Relaxed structures: Fm-3m AgCl(100) on Fm-3m CaO(100)

4 cells of AgCl(100) on 5 of CaO(100), with [01-1] along [01-3]; the film is strained by −2.6% and −2.6% in the plane and +2.8% along its normal. The learned potential PET-MAD placed the film on the substrate, for up to three pairs of terminations. DFT then relaxed up to 6 Å on each side of the interface, with the rest of the substrate held and the rest of the film rigid, and the same atoms of each slab alone.

The interface (32 Ag, 40 Ca, 32 Cl and 40 O atoms), relaxed in r2SCAN+rVV10:
144
Lattice="3.3892 6.7783 0 -6.7783 3.3892 0 0 0 53.76" pbc="T T F"
Ca -1.694 1.692 7.029
Ca -5.083 5.081 7.029
Ca -1.694 5.081 7.029
Ca 1.696 5.081 7.029
Ca -1.694 8.47 7.029
O -3.39 3.386 7.059
O -0.001 3.386 7.059
O -3.39 6.775 7.059
O -0.001 6.775 7.059
O 3.389 6.775 7.059
O -1.695 1.694 9.404
Ca -6.778 3.388 9.395
Ca -3.389 3.388 9.395
Ca 0.001 3.388 9.395
O -5.085 5.084 9.404
O -1.695 5.084 9.404
O 1.694 5.084 9.404
Ca -3.389 6.777 9.395
Ca 0.001 6.777 9.395
O -1.695 8.473 9.404
O 0 0 11.786
Ca -1.695 1.695 11.786
O -3.389 3.389 11.786
O 0 3.389 11.786
Ca -5.084 5.084 11.786
Ca -1.695 5.084 11.786
Ca 1.695 5.084 11.786
O -3.389 6.778 11.786
O 0 6.778 11.786
Ca -1.695 8.473 11.786
Ca 0 0 14.183
O -1.695 1.695 14.183
Ca -3.389 3.389 14.183
Ca 0 3.389 14.183
O -5.084 5.084 14.183
O -1.695 5.084 14.183
O 1.695 5.084 14.183
Ca -3.389 6.778 14.183
Ca 0 6.778 14.183
O -1.695 8.473 14.183
O 0 0 16.579
Ca -1.695 1.695 16.579
O -3.389 3.389 16.579
O 0 3.389 16.579
Ca -5.084 5.084 16.579
Ca -1.695 5.084 16.579
Ca 1.695 5.084 16.579
O -3.389 6.778 16.579
O 0 6.778 16.579
Ca -1.695 8.473 16.579
Ca 0 0 18.976
O -1.695 1.695 18.976
Ca -3.389 3.389 18.976
Ca 0 3.389 18.976
O -5.084 5.084 18.976
O -1.695 5.084 18.976
O 1.695 5.084 18.976
Ca -3.389 6.778 18.976
Ca 0 6.778 18.976
O -1.695 8.473 18.976
O 0.005 0.014 21.377
Ca -1.692 1.699 21.359
O -3.405 3.394 21.377
O 0.015 3.382 21.377
Ca -5.085 5.083 21.373
Ca -1.698 5.078 21.358
Ca 1.699 5.08 21.359
O -3.396 6.762 21.377
O 0 6.778 21.369
Ca -1.7 8.475 21.358
O -1.704 1.714 23.669
Ca -3.376 3.338 23.749
O -1.686 5.061 23.665
O 1.715 5.09 23.668
Ca -3.34 6.789 23.749
Ca -0.001 6.777 23.712
Ca 3.338 6.761 23.749
O -1.716 8.461 23.666
Ca -0.015 3.438 23.75
O -5.085 5.081 23.811
Ag -5.098 5.067 26.056
Cl -0.811 0.638 26.741
Cl -4.064 2.57 26.738
Cl 0.64 4.174 26.736
Cl -2.605 6.099 26.73
Ag -1.709 3.363 26.844
Ag -3.409 8.451 26.839
Ag -0.017 6.77 27.027
Cl -5.092 5.012 29.491
Ag -0.828 0.78 29.61
Ag -4.264 2.486 29.609
Ag 0.856 4.126 29.595
Ag -2.577 5.828 29.584
Cl -1.711 3.299 29.665
Cl -0.011 6.683 29.698
Cl -3.392 8.394 29.663
Cl -0.864 0.732 32.459
Cl -4.253 2.426 32.459
Ag -1.711 3.273 32.459
Cl 0.831 4.121 32.459
Ag -5.1 4.968 32.459
Cl -2.558 5.815 32.459
Ag -0.016 6.663 32.459
Ag -3.406 8.357 32.459
Ag -0.864 0.732 35.286
Ag -4.253 2.426 35.286
Cl -1.711 3.273 35.286
Ag 0.831 4.121 35.286
Cl -5.1 4.968 35.286
Ag -2.558 5.815 35.286
Cl -0.016 6.663 35.286
Cl -3.406 8.357 35.286
Cl -0.864 0.732 38.114
Cl -4.253 2.426 38.114
Ag -1.711 3.273 38.114
Cl 0.831 4.121 38.114
Ag -5.1 4.968 38.114
Cl -2.558 5.815 38.114
Ag -0.016 6.663 38.114
Ag -3.406 8.357 38.114
Ag -0.864 0.732 40.941
Ag -4.253 2.426 40.941
Cl -1.711 3.273 40.941
Ag 0.831 4.121 40.941
Cl -5.1 4.968 40.941
Ag -2.558 5.815 40.941
Cl -0.016 6.663 40.941
Cl -3.406 8.357 40.941
Cl -0.831 0.776 43.716
Cl -4.22 2.47 43.716
Cl 0.864 4.165 43.716
Cl -2.525 5.859 43.716
Ag -1.68 3.315 43.915
Ag -5.069 5.01 43.915
Ag 0.015 6.704 43.915
Ag -3.374 8.399 43.915
Ag -0.837 0.779 46.445
Ag -4.227 2.473 46.445
Ag 0.857 4.168 46.445
Ag -2.532 5.862 46.445
Cl -1.683 3.324 46.743
Cl -5.072 5.019 46.743
Cl 0.012 6.713 46.743
Cl -3.377 8.408 46.743

The strained slab of Fm-3m AgCl(100) alone (32 Ag and 32 Cl atoms), relaxed in r2SCAN+rVV10:
64
Lattice="3.3892 6.7783 0 -6.7783 3.3892 0 0 0 33.6" pbc="T T F"
Cl -1.602 0.835 6.792
Cl -0.08 4.308 6.769
Cl -3.518 5.905 6.781
Cl -1.651 9.206 6.797
Ag 0.791 1.703 7.212
Ag -2.609 3.396 7.223
Ag 2.474 5.089 7.227
Ag -0.918 6.767 7.218
Ag 0.761 3.823 9.467
Ag -2.631 5.525 9.503
Ag 2.452 7.217 9.57
Ag -0.936 8.912 9.577
Cl -1.786 2.996 9.81
Cl -5.183 4.679 9.819
Cl -0.094 6.371 9.817
Cl -3.491 8.059 9.815
Ag -1.809 2.988 12.584
Cl 0.733 3.835 12.584
Ag -5.198 4.682 12.584
Cl -2.656 5.529 12.584
Ag -0.114 6.377 12.584
Cl 2.428 7.224 12.584
Ag -3.503 8.071 12.584
Cl -0.961 8.919 12.584
Cl -1.809 2.988 15.411
Ag 0.733 3.835 15.411
Cl -5.198 4.682 15.411
Ag -2.656 5.529 15.411
Cl -0.114 6.377 15.411
Ag 2.428 7.224 15.411
Cl -3.503 8.071 15.411
Ag -0.961 8.919 15.411
Ag -1.809 2.988 18.238
Cl 0.733 3.835 18.238
Ag -5.198 4.682 18.238
Cl -2.656 5.529 18.238
Ag -0.114 6.377 18.238
Cl 2.428 7.224 18.238
Ag -3.503 8.071 18.238
Cl -0.961 8.919 18.238
Cl -1.809 2.988 21.066
Ag 0.733 3.835 21.066
Cl -5.198 4.682 21.066
Ag -2.656 5.529 21.066
Cl -0.114 6.377 21.066
Ag 2.428 7.224 21.066
Cl -3.503 8.071 21.066
Ag -0.961 8.919 21.066
Cl -0.928 0.49 23.84
Cl -4.317 2.184 23.84
Cl 0.766 3.879 23.84
Cl -2.623 5.574 23.84
Ag -1.777 3.03 24.039
Ag -5.166 4.724 24.039
Ag -0.083 6.419 24.039
Ag -3.472 8.113 24.039
Ag -0.935 0.493 26.57
Ag -4.324 2.187 26.57
Ag 0.76 3.882 26.57
Ag -2.629 5.577 26.57
Cl -1.78 3.038 26.867
Cl -5.169 4.733 26.867
Cl -0.085 6.427 26.867
Cl -3.475 8.122 26.867
